Relaxed structures from a DFT study of these cases:
- MoCl5 adsorbed on a full inhibitor layer of benzotriazole (bound by benzotriazole → C6H4N3* + ½ H2; 5.0 per nm²) on bare TiN(100)
- the reaction MoCl5 → MoCl4* + Cl* at a full inhibitor layer of benzotriazole (bound by benzotriazole → C6H4N3* + ½ H2; 5.0 per nm²) on bare TiN(100)
- the reaction [C6H4N3]* + MoCl5 → Cl* + [C6H4N3]MoCl4* at a full inhibitor layer of benzotriazole (bound by benzotriazole → C6H4N3* + ½ H2; 5.0 per nm²) on bare TiN(100)
- MoCl5 adsorbed on a full inhibitor layer of benzotriazole (bound by benzotriazole → C6H4N3* + ½ H2; 5.0 per nm²), less one molecule per cell, on bare TiN(100)
- the reaction MoCl5 → MoCl4* + Cl* at a full inhibitor layer of benzotriazole (bound by benzotriazole → C6H4N3* + ½ H2; 5.0 per nm²), less one molecule per cell, on bare TiN(100)
- the reaction MoCl5 → MoCl5* (between the inhibitors) at a full inhibitor layer of benzotriazole (bound by benzotriazole → C6H4N3* + ½ H2; 5.0 per nm²), less one molecule per cell, on bare TiN(100)

They can include metastable forms and reference structures, such as a clean host or a free molecule. Learned potentials proposed many of the starting structures, and made any amorphous part.

A slab (C48Cl5H32MoN104Ti80, net moment 2.9 μB), relaxed in r2SCAN+rVV10 with the first 80 atoms held:
270
Lattice="13.3585 0 0 0 13.3585 0 0 0 30" pbc="T T F"
N 0 0 6
N 6.679 0 6
Ti 4.676 0.668 6
Ti 11.355 0.668 6
N 2.672 1.336 6
N 9.351 1.336 6
Ti 0.668 2.004 6
Ti 7.347 2.004 6
N 5.343 2.672 6
N 12.023 2.672 6
Ti 3.34 3.34 6
Ti 10.019 3.34 6
N 1.336 4.008 6
N 8.015 4.008 6
Ti 6.011 4.676 6
Ti 12.691 4.676 6
N 4.008 5.343 6
N 10.687 5.343 6
Ti 2.004 6.011 6
Ti 8.683 6.011 6
N 0 6.679 6
N 6.679 6.679 6
Ti 4.676 7.347 6
Ti 11.355 7.347 6
N 2.672 8.015 6
N 9.351 8.015 6
Ti 0.668 8.683 6
Ti 7.347 8.683 6
N 5.343 9.351 6
N 12.023 9.351 6
Ti 3.34 10.019 6
Ti 10.019 10.019 6
N 1.336 10.687 6
N 8.015 10.687 6
Ti 6.011 11.355 6
Ti 12.691 11.355 6
N 4.008 12.023 6
N 10.687 12.023 6
Ti 2.004 12.691 6
Ti 8.683 12.691 6
Ti 0 0 8.112
Ti 6.679 0 8.112
N 4.676 0.668 8.112
N 11.355 0.668 8.112
Ti 2.672 1.336 8.112
Ti 9.351 1.336 8.112
N 0.668 2.004 8.112
N 7.347 2.004 8.112
Ti 5.343 2.672 8.112
Ti 12.023 2.672 8.112
N 3.34 3.34 8.112
N 10.019 3.34 8.112
Ti 1.336 4.008 8.112
Ti 8.015 4.008 8.112
N 6.011 4.676 8.112
N 12.691 4.676 8.112
Ti 4.008 5.343 8.112
Ti 10.687 5.343 8.112
N 2.004 6.011 8.112
N 8.683 6.011 8.112
Ti 0 6.679 8.112
Ti 6.679 6.679 8.112
N 4.676 7.347 8.112
N 11.355 7.347 8.112
Ti 2.672 8.015 8.112
Ti 9.351 8.015 8.112
N 0.668 8.683 8.112
N 7.347 8.683 8.112
Ti 5.343 9.351 8.112
Ti 12.023 9.351 8.112
N 3.34 10.019 8.112
N 10.019 10.019 8.112
Ti 1.336 10.687 8.112
Ti 8.015 10.687 8.112
N 6.011 11.355 8.112
N 12.691 11.355 8.112
Ti 4.008 12.023 8.112
Ti 10.687 12.023 8.112
N 2.004 12.691 8.112
N 8.683 12.691 8.112
N 6.684 0.009 10.245
Ti 4.68 0.669 10.237
Ti 11.342 0.676 10.241
Ti 0.678 2.013 10.218
Ti 7.355 2.023 10.231
N 5.339 2.675 10.247
Ti 3.336 3.34 10.249
Ti 6.011 4.691 10.242
Ti 12.698 4.665 10.24
Ti 1.998 6.005 10.245
Ti 8.668 6.004 10.246
Ti 11.358 7.338 10.231
Ti 4.665 7.357 10.236
N 9.344 8.006 10.241
Ti 0.658 8.666 10.238
Ti 7.336 8.675 10.238
Ti 3.336 10.011 10.23
Ti 10.023 10.013 10.217
N 1.325 10.679 10.248
N 8.018 10.683 10.239
Ti 12.665 11.334 10.229
Ti 6.019 11.362 10.218
Ti 2.022 12.677 10.214
Ti 8.695 12.701 10.218
N 13.356 13.351 10.25
N 2.678 1.329 10.266
N 9.355 1.347 10.262
N 12.021 2.667 10.256
Ti 10.015 3.343 10.25
N 1.345 4.005 10.277
N 8.014 4.017 10.278
N 4.002 5.345 10.261
N 10.681 5.337 10.259
N 0.002 6.669 10.27
N 6.672 6.689 10.281
N 2.66 8.011 10.261
N 12.023 9.34 10.269
N 5.343 9.36 10.257
N 4.016 12.02 10.251
N 10.688 12.027 10.253
N 0.69 1.956 12.22
N 7.346 2.019 12.205
N 6.002 4.7 12.222
N 12.711 4.65 12.223
N 11.367 7.335 12.212
N 4.652 7.406 12.24
N 10.033 10.008 12.195
N 6.073 11.389 12.248
N 8.698 12.7 12.192
Ti 9.336 7.995 12.342
N 0.631 8.669 12.335
N 3.313 10.037 12.257
Ti 1.325 10.692 12.313
Ti 8.034 10.665 12.346
N 12.644 11.351 12.303
N 2.012 12.645 12.253
Ti 0.007 13.345 12.256
N 4.69 0.659 12.398
N 11.359 0.664 12.409
Ti 2.664 1.293 12.359
Ti 9.356 1.381 12.417
Ti 5.325 2.635 12.355
Ti 12.044 2.657 12.373
N 3.339 3.33 12.412
N 10.016 3.344 12.42
Ti 1.352 3.976 12.444
Ti 7.963 4.039 12.446
Ti 4.019 5.338 12.376
Ti 10.684 5.328 12.374
N 1.995 5.994 12.379
N 8.664 6.011 12.417
Ti 13.351 6.658 12.428
N 7.339 8.697 12.412
Ti 11.981 9.335 12.433
Ti 5.328 9.392 12.375
Ti 10.674 12.049 12.405
Ti 4.026 12.05 12.36
Ti 6.723 13.354 12.36
Ti 6.66 6.733 12.455
Ti 2.659 8.025 12.466
N 7.503 0.329 14.341
N 12.84 2.871 14.337
N 5.974 2.961 14.322
N 11.451 5.623 14.332
N 4.71 5.772 14.336
N 10.017 8.262 14.279
N 8.784 10.974 14.303
N 8.613 1.114 14.413
N 5.052 10.227 14.38
N 4.499 11.488 14.427
N 9.929 11.709 14.402
N 0.689 3.476 14.499
N 7.094 3.71 14.482
N 12.662 6.228 14.468
N 5.834 6.518 14.509
N 11.183 8.904 14.534
Cl 2.745 8.255 14.677
Cl 0.742 10.971 14.731
Cl 1.933 0.662 14.77
N 9.425 7.764 15.318
N 12.382 2.306 15.411
N 5.337 2.7 15.429
N 10.974 5.141 15.439
N 4.009 5.613 15.413
N 8.319 10.573 15.444
N 5.507 9.829 15.521
N 7.035 13.347 15.501
C 8.813 1.332 15.743
C 10.173 11.81 15.735
C 4.687 11.896 15.714
C 1.005 3.275 15.816
C 7.148 3.976 15.817
C 12.964 6.122 15.796
C 5.826 6.854 15.835
H 4.154 0.667 15.872
H 10.359 2.829 15.94
C 11.321 8.821 15.897
H 11.905 13.102 16.009
H 2.996 4.038 16.153
H 8.845 5.279 16.152
H 1.528 7.063 16.157
H 7.548 8.092 16.231
Mo 2.31 11.94 16.241
C 7.828 0.585 16.426
C 9.68 2.166 16.448
C 13.281 2.567 16.389
C 6.045 3.31 16.409
C 11.881 5.439 16.4
C 4.666 6.272 16.396
C 10.195 8.103 16.376
C 5.282 10.817 16.409
C 9.152 11.073 16.386
C 4.318 13.088 16.385
H 13.179 9.775 16.517
C 11.136 12.499 16.476
C 2.138 3.549 16.585
C 8.013 4.749 16.596
C 0.685 6.543 16.58
C 6.68 7.608 16.646
C 12.278 9.271 16.815
Cl 2.446 9.939 17.457
C 13.244 2.225 17.743
C 4.32 6.421 17.744
C 9.982 7.846 17.734
C 7.753 0.564 17.822
C 9.591 2.139 17.821
C 5.811 3.352 17.787
C 11.833 5.181 17.772
C 5.459 10.861 17.802
C 9.086 10.962 17.776
C 11.03 12.407 17.848
Cl 0.869 12.7 17.838
C 4.368 13.031 17.781
C 2.096 3.186 17.916
C 7.755 4.792 17.947
C 0.622 6.283 17.93
C 6.352 7.713 17.978
H 3.423 5.959 18.132
H 9.107 7.297 18.054
C 12.057 9.017 18.15
H 12.386 1.709 18.152
H 4.98 2.812 18.22
H 10.975 4.686 18.207
H 8.31 10.375 18.248
H 4.019 0.536 18.335
H 5.895 10.026 18.324
H 7.012 13.321 18.326
H 10.243 2.779 18.402
C 8.658 1.338 18.505
C 0.98 2.558 18.502
H 2.95 3.417 18.543
C 6.679 4.1 18.542
C 12.897 5.61 18.527
C 5.182 7.147 18.528
C 10.039 11.64 18.492
C 4.946 11.944 18.473
H 11.744 12.936 18.462
H 8.404 5.377 18.588
H 1.429 6.635 18.562
H 7.022 8.258 18.636
C 10.924 8.318 18.614
H 12.8 9.362 18.859
H 8.639 1.358 19.589
H 1.004 2.307 19.556
H 6.537 4.173 19.614
H 12.905 5.438 19.596
H 4.969 7.286 19.582
H 10.033 11.601 19.575
H 4.976 11.972 19.555
H 10.808 8.145 19.677

A slab (C48Cl5H32MoN104Ti80, net moment 2.9 μB), relaxed in r2SCAN+rVV10 with the first 80 atoms held:
270
Lattice="13.3585 0 0 0 13.3585 0 0 0 30" pbc="T T F"
N 0 0 6
N 6.679 0 6
Ti 4.676 0.668 6
Ti 11.355 0.668 6
N 2.672 1.336 6
N 9.351 1.336 6
Ti 0.668 2.004 6
Ti 7.347 2.004 6
N 5.343 2.672 6
N 12.023 2.672 6
Ti 3.34 3.34 6
Ti 10.019 3.34 6
N 1.336 4.008 6
N 8.015 4.008 6
Ti 6.011 4.676 6
Ti 12.691 4.676 6
N 4.008 5.343 6
N 10.687 5.343 6
Ti 2.004 6.011 6
Ti 8.683 6.011 6
N 0 6.679 6
N 6.679 6.679 6
Ti 4.676 7.347 6
Ti 11.355 7.347 6
N 2.672 8.015 6
N 9.351 8.015 6
Ti 0.668 8.683 6
Ti 7.347 8.683 6
N 5.343 9.351 6
N 12.023 9.351 6
Ti 3.34 10.019 6
Ti 10.019 10.019 6
N 1.336 10.687 6
N 8.015 10.687 6
Ti 6.011 11.355 6
Ti 12.691 11.355 6
N 4.008 12.023 6
N 10.687 12.023 6
Ti 2.004 12.691 6
Ti 8.683 12.691 6
Ti 0 0 8.112
Ti 6.679 0 8.112
N 4.676 0.668 8.112
N 11.355 0.668 8.112
Ti 2.672 1.336 8.112
Ti 9.351 1.336 8.112
N 0.668 2.004 8.112
N 7.347 2.004 8.112
Ti 5.343 2.672 8.112
Ti 12.023 2.672 8.112
N 3.34 3.34 8.112
N 10.019 3.34 8.112
Ti 1.336 4.008 8.112
Ti 8.015 4.008 8.112
N 6.011 4.676 8.112
N 12.691 4.676 8.112
Ti 4.008 5.343 8.112
Ti 10.687 5.343 8.112
N 2.004 6.011 8.112
N 8.683 6.011 8.112
Ti 0 6.679 8.112
Ti 6.679 6.679 8.112
N 4.676 7.347 8.112
N 11.355 7.347 8.112
Ti 2.672 8.015 8.112
Ti 9.351 8.015 8.112
N 0.668 8.683 8.112
N 7.347 8.683 8.112
Ti 5.343 9.351 8.112
Ti 12.023 9.351 8.112
N 3.34 10.019 8.112
N 10.019 10.019 8.112
Ti 1.336 10.687 8.112
Ti 8.015 10.687 8.112
N 6.011 11.355 8.112
N 12.691 11.355 8.112
Ti 4.008 12.023 8.112
Ti 10.687 12.023 8.112
N 2.004 12.691 8.112
N 8.683 12.691 8.112
N 6.677 0 10.213
Ti 4.668 0.66 10.217
Ti 7.354 2.023 10.223
N 12.016 2.664 10.229
Ti 12.711 4.664 10.239
Ti 2.018 5.963 10.223
N 0.008 6.673 10.224
Ti 4.696 7.325 10.24
Ti 11.345 7.336 10.221
N 2.672 8.011 10.232
Ti 0.641 8.676 10.205
N 5.349 9.343 10.249
N 12.022 9.355 10.22
Ti 3.365 10.038 10.192
Ti 10.025 10.015 10.222
N 1.329 10.69 10.231
N 8.014 10.681 10.237
Ti 6.008 11.347 10.21
Ti 12.666 11.377 10.232
Ti 2.003 12.703 10.234
Ti 8.699 12.696 10.22
N 13.355 0.008 10.277
Ti 11.345 0.664 10.262
N 2.674 1.338 10.26
N 9.349 1.34 10.288
Ti 0.677 2.013 10.252
N 5.344 2.674 10.266
Ti 10.014 3.34 10.258
Ti 3.338 3.352 10.257
N 1.34 3.995 10.282
N 8.012 4.022 10.271
Ti 5.99 4.698 10.264
N 4.004 5.344 10.271
N 10.689 5.338 10.296
Ti 8.675 6.015 10.28
N 6.688 6.683 10.275
N 9.35 8.011 10.284
Ti 7.347 8.671 10.252
N 4.004 12.026 10.262
N 10.686 12.026 10.273
N 7.341 2.002 12.206
N 11.382 7.337 12.225
Ti 2.669 8.034 12.197
N 3.297 9.995 12.221
N 10.028 10.02 12.2
Ti 1.323 10.683 12.215
N 8.678 12.698 12.214
N 4.692 0.647 12.301
N 0.69 1.994 12.301
Ti 11.942 2.648 12.313
N 3.387 3.296 12.255
N 12.727 4.649 12.254
N 5.957 4.711 12.259
N 1.995 6.068 12.253
Ti 0.043 6.703 12.329
N 4.635 7.369 12.304
Ti 12.056 9.37 12.322
Ti 8.016 10.677 12.339
N 6.025 11.366 12.283
N 2.01 12.667 12.346
Ti 6.627 13.326 12.299
N 11.318 0.651 12.399
Ti 2.717 1.306 12.358
Ti 5.371 2.688 12.401
N 9.998 3.34 12.404
Ti 8.058 4.024 12.405
Ti 10.735 5.379 12.397
Ti 6.674 6.721 12.44
Ti 9.402 8.029 12.417
N 0.683 8.691 12.358
N 7.353 8.7 12.411
Ti 5.344 9.388 12.357
N 12.687 11.355 12.369
Ti 3.962 11.984 12.403
Ti 10.673 12.023 12.446
Ti 0.018 13.348 12.394
Ti 9.273 1.293 12.454
N 8.705 6.026 12.45
Ti 1.241 3.913 12.716
Ti 3.995 5.35 12.697
N 7.063 0.217 14.265
N 7.389 3.686 14.346
N 13.064 6.458 14.349
N 11.569 9.143 14.304
N 4.863 10.047 14.338
N 8.666 11.009 14.285
N 12.244 2.89 14.357
N 6.16 3.093 14.415
Cl 2.563 4.581 14.509
N 6.12 6.586 14.544
N 10.379 8.503 14.46
N 4.021 11.117 14.488
N 9.877 11.591 14.501
N 8.23 0.795 14.621
N 4.932 5.936 14.582
N 11.869 5.874 14.648
N 0.148 3.257 14.651
Cl 3.239 1.357 14.76
Cl 0.188 0.02 14.892
H 2.272 7.606 15.063
N 6.262 13.258 15.247
H 0.63 10.363 15.327
N 11.484 2.666 15.382
N 5.268 9.53 15.446
N 8.011 10.697 15.359
H 9.696 4.921 15.535
C 0.36 6.661 15.519
C 12.075 9.345 15.541
N 5.715 3 15.631
C 7.741 3.972 15.618
N 10.121 8.275 15.707
N 4.446 5.82 15.792
C 6.388 6.908 15.842
C 1.603 7.216 15.826
C 3.848 11.228 15.83
N 11.731 5.703 15.928
H 8.239 8.022 15.899
C 9.987 11.643 15.862
C 8.16 0.841 15.981
C 0.223 3.192 16.006
C 13.253 9.936 16.002
C 8.876 4.577 16.146
H 1.995 12.268 16.206
C 6.912 0.281 16.363
C 6.676 3.534 16.434
C 11.14 8.79 16.438
C 4.687 10.253 16.431
C 8.799 11.073 16.389
H 11.882 12.571 16.385
C 12.274 2.87 16.466
C 12.868 6.17 16.527
C 7.42 7.605 16.454
C 5.323 6.411 16.618
Mo 1.843 0.969 16.693
H 10.013 1.664 16.665
H 2.268 3.661 16.682
C 2.933 11.909 16.662
C 10.971 12.115 16.737
C 1.275 3.323 16.947
C 9.053 1.282 16.959
C 1.972 7.241 17.153
H 2.927 7.67 17.425
C 0.089 9.941 17.365
C 8.905 4.736 17.514
C 6.514 0.181 17.701
C 11.936 2.895 17.819
C 6.722 3.694 17.822
C 7.39 7.712 17.826
C 11.342 8.814 17.819
C 4.799 10.084 17.81
H 0.995 10.372 17.767
C 8.558 10.965 17.762
C 13.244 6.219 17.873
H 9.765 5.227 17.955
C 5.278 6.542 18.014
C 3.027 11.7 18.033
H 5.554 13.117 17.961
H 10.914 2.746 18.135
H 7.617 10.569 18.12
C 10.731 11.977 18.085
Cl 3.541 1.554 18.2
C 1.127 6.743 18.164
H 5.476 9.344 18.21
Cl 0.359 0.115 18.318
C 8.65 1.18 18.269
C 0.905 3.299 18.301
C 7.847 4.3 18.34
H 8.206 8.227 18.321
C 12.507 9.395 18.262
H 5.903 3.355 18.442
H 10.617 8.381 18.496
C 7.392 0.65 18.643
H 12.575 5.872 18.649
H 4.459 6.115 18.581
C 6.337 7.184 18.608
C 3.988 10.856 18.608
C 9.545 11.415 18.6
C 12.945 3.128 18.728
H 2.313 12.18 18.684
H 11.485 12.329 18.777
H 1.692 3.419 19.033
H 9.322 1.505 19.057
H 1.452 6.801 19.196
H 12.72 9.435 19.323
H 7.92 4.457 19.41
H 7.133 0.602 19.694
H 6.37 7.291 19.686
H 4.033 10.771 19.686
H 9.41 11.365 19.675
H 12.729 3.136 19.789

A slab (C48Cl5H32MoN104Ti80, net moment 2.8 μB), relaxed in r2SCAN+rVV10 with the first 80 atoms held:
270
Lattice="13.3585 0 0 0 13.3585 0 0 0 30" pbc="T T F"
N 0 0 6
N 6.679 0 6
Ti 4.676 0.668 6
Ti 11.355 0.668 6
N 2.672 1.336 6
N 9.351 1.336 6
Ti 0.668 2.004 6
Ti 7.347 2.004 6
N 5.343 2.672 6
N 12.023 2.672 6
Ti 3.34 3.34 6
Ti 10.019 3.34 6
N 1.336 4.008 6
N 8.015 4.008 6
Ti 6.011 4.676 6
Ti 12.691 4.676 6
N 4.008 5.343 6
N 10.687 5.343 6
Ti 2.004 6.011 6
Ti 8.683 6.011 6
N 0 6.679 6
N 6.679 6.679 6
Ti 4.676 7.347 6
Ti 11.355 7.347 6
N 2.672 8.015 6
N 9.351 8.015 6
Ti 0.668 8.683 6
Ti 7.347 8.683 6
N 5.343 9.351 6
N 12.023 9.351 6
Ti 3.34 10.019 6
Ti 10.019 10.019 6
N 1.336 10.687 6
N 8.015 10.687 6
Ti 6.011 11.355 6
Ti 12.691 11.355 6
N 4.008 12.023 6
N 10.687 12.023 6
Ti 2.004 12.691 6
Ti 8.683 12.691 6
Ti 0 0 8.112
Ti 6.679 0 8.112
N 4.676 0.668 8.112
N 11.355 0.668 8.112
Ti 2.672 1.336 8.112
Ti 9.351 1.336 8.112
N 0.668 2.004 8.112
N 7.347 2.004 8.112
Ti 5.343 2.672 8.112
Ti 12.023 2.672 8.112
N 3.34 3.34 8.112
N 10.019 3.34 8.112
Ti 1.336 4.008 8.112
Ti 8.015 4.008 8.112
N 6.011 4.676 8.112
N 12.691 4.676 8.112
Ti 4.008 5.343 8.112
Ti 10.687 5.343 8.112
N 2.004 6.011 8.112
N 8.683 6.011 8.112
Ti 0 6.679 8.112
Ti 6.679 6.679 8.112
N 4.676 7.347 8.112
N 11.355 7.347 8.112
Ti 2.672 8.015 8.112
Ti 9.351 8.015 8.112
N 0.668 8.683 8.112
N 7.347 8.683 8.112
Ti 5.343 9.351 8.112
Ti 12.023 9.351 8.112
N 3.34 10.019 8.112
N 10.019 10.019 8.112
Ti 1.336 10.687 8.112
Ti 8.015 10.687 8.112
N 6.011 11.355 8.112
N 12.691 11.355 8.112
Ti 4.008 12.023 8.112
Ti 10.687 12.023 8.112
N 2.004 12.691 8.112
N 8.683 12.691 8.112
N 6.679 0.001 10.212
Ti 4.67 0.654 10.212
N 2.669 1.341 10.246
Ti 7.357 2.028 10.225
Ti 3.365 3.349 10.224
Ti 12.687 4.659 10.245
N 4.007 5.346 10.247
Ti 2.028 5.989 10.199
N 0.005 6.669 10.219
Ti 4.696 7.324 10.242
Ti 11.343 7.334 10.222
N 2.671 8.017 10.224
Ti 0.634 8.676 10.204
N 12.018 9.354 10.229
Ti 3.366 10.036 10.191
Ti 10.021 10.012 10.223
N 1.325 10.689 10.231
N 8.01 10.68 10.234
Ti 6.005 11.346 10.208
Ti 12.657 11.378 10.234
Ti 2.005 12.703 10.224
Ti 8.699 12.696 10.222
N 13.353 0.003 10.258
Ti 11.349 0.676 10.278
N 9.353 1.343 10.296
Ti 0.654 1.999 10.262
N 5.352 2.674 10.257
N 12.021 2.665 10.291
Ti 10.036 3.337 10.282
N 1.341 3.997 10.264
N 8.019 4.021 10.28
Ti 5.99 4.708 10.267
N 10.686 5.337 10.298
Ti 8.675 6.01 10.287
N 6.687 6.683 10.285
N 9.343 8.008 10.281
Ti 7.339 8.668 10.254
N 5.346 9.343 10.255
N 4.002 12.025 10.263
N 10.682 12.03 10.278
N 7.349 2.001 12.205
N 3.411 3.321 12.227
N 2.017 6.069 12.231
N 11.376 7.336 12.217
Ti 2.668 8.024 12.194
N 3.29 9.995 12.213
N 10.019 10.027 12.2
Ti 1.321 10.677 12.213
N 8.671 12.704 12.221
N 4.692 0.645 12.282
Ti 2.692 1.312 12.34
N 12.724 4.642 12.303
N 5.944 4.716 12.258
Ti 0.033 6.7 12.32
N 4.626 7.366 12.306
Ti 12.047 9.363 12.342
Ti 8.008 10.67 12.335
N 6.017 11.363 12.284
N 2.007 12.664 12.323
Ti 6.635 13.321 12.302
N 11.323 0.652 12.395
Ti 9.29 1.309 12.42
N 0.691 2.007 12.369
Ti 5.362 2.686 12.386
N 10.016 3.342 12.43
Ti 1.343 3.995 12.362
Ti 8.059 4.031 12.416
Ti 10.753 5.359 12.406
Ti 9.38 8.016 12.412
N 0.675 8.691 12.355
N 7.339 8.692 12.42
Ti 5.335 9.395 12.377
N 12.675 11.34 12.356
Ti 3.958 11.994 12.42
Ti 0.005 13.348 12.358
Ti 12.03 2.648 12.475
N 8.694 6.021 12.453
Ti 6.628 6.716 12.466
Ti 10.653 12.011 12.455
Ti 3.949 5.32 12.747
N 6.988 0.199 14.281
N 7.363 3.7 14.333
N 13.076 6.473 14.313
N 11.496 9.087 14.324
N 8.624 10.998 14.276
N 6.145 3.077 14.379
N 10.281 8.478 14.404
N 4.819 10.052 14.364
Cl 2.313 4.47 14.483
N 3.99 11.133 14.458
N 9.816 11.607 14.515
N 4.82 5.9 14.603
N 6.003 6.579 14.601
N 8.12 0.775 14.718
Cl 3.15 1.322 14.658
N 12.212 2.674 14.736
N 11.87 5.949 14.664
Cl 0.043 13.175 14.787
H 2.304 7.646 14.883
N 6.08 13.303 15.193
N 7.905 10.763 15.329
N 0.039 2.928 15.394
C 0.352 6.846 15.447
N 11.177 2.837 15.516
H 9.514 5.191 15.537
N 5.155 9.546 15.504
H 0.453 10.353 15.514
N 5.643 3.043 15.574
C 7.633 4.09 15.597
N 9.881 8.346 15.626
C 11.868 9.372 15.594
C 1.6 7.424 15.682
N 4.275 5.804 15.788
C 3.748 11.266 15.792
C 6.193 6.943 15.903
C 9.84 11.769 15.871
N 11.699 5.983 15.952
H 8 8.128 16.034
H 2.084 12.6 16.039
C 7.917 0.887 16.059
C 8.686 4.826 16.129
C 12.998 9.992 16.132
Mo 1.334 1.379 16.237
C 6.624 0.373 16.347
C 6.543 3.658 16.386
C 10.831 8.896 16.423
C 8.628 11.225 16.372
H 11.681 12.777 16.428
C 12.83 6.534 16.497
C 4.534 10.292 16.45
C 2.842 12.016 16.548
C 13.034 3.344 16.648
C 5.097 6.44 16.636
C 7.165 7.699 16.56
C 11.643 3.187 16.753
C 10.758 12.333 16.759
H 9.732 1.662 16.886
C 1.94 7.667 16.994
C 8.724 1.355 17.094
H 2.897 8.118 17.22
C 8.61 5.101 17.477
C 13.036 10.123 17.502
C 6.089 0.374 17.642
H 1.504 4.075 17.561
Cl 3.03 2.029 17.738
C 0.464 3.82 17.702
C 8.307 11.22 17.733
H 5.09 0.004 17.828
C 6.505 3.908 17.759
C 13.182 6.797 17.822
C 10.887 9.024 17.813
C 4.557 10.172 17.844
H 9.396 5.701 17.921
C 7.034 7.857 17.919
C 2.844 11.874 17.919
Cl 0.068 0.5 18.025
C 11.02 3.362 17.998
C 4.959 6.615 18.022
H 0.535 10.601 17.958
H 9.959 3.246 18.123
C 1.066 7.349 18.051
H 7.353 10.834 18.067
C 10.439 12.307 18.098
C 7.556 4.629 18.285
H 5.194 9.443 18.316
C 11.997 9.649 18.331
C 8.195 1.347 18.363
H 5.67 3.568 18.357
H 7.785 8.434 18.448
H 10.088 8.653 18.441
H 4.113 6.186 18.545
H 2.147 12.46 18.504
C 6.887 0.878 18.637
H 12.497 6.577 18.63
C 3.721 10.988 18.568
C 9.234 11.761 18.587
C 5.954 7.314 18.655
H 11.141 12.744 18.797
C 13.195 3.961 18.918
C 11.818 3.707 19.066
H 1.373 7.577 19.066
H 8.804 1.692 19.191
H 7.558 4.873 19.341
H 12.086 9.785 19.403
H 6.521 0.911 19.657
H 5.913 7.466 19.728
H 3.71 10.929 19.65
H 9.033 11.799 19.652
H 0.409 4.306 19.77
H 11.364 3.826 20.043
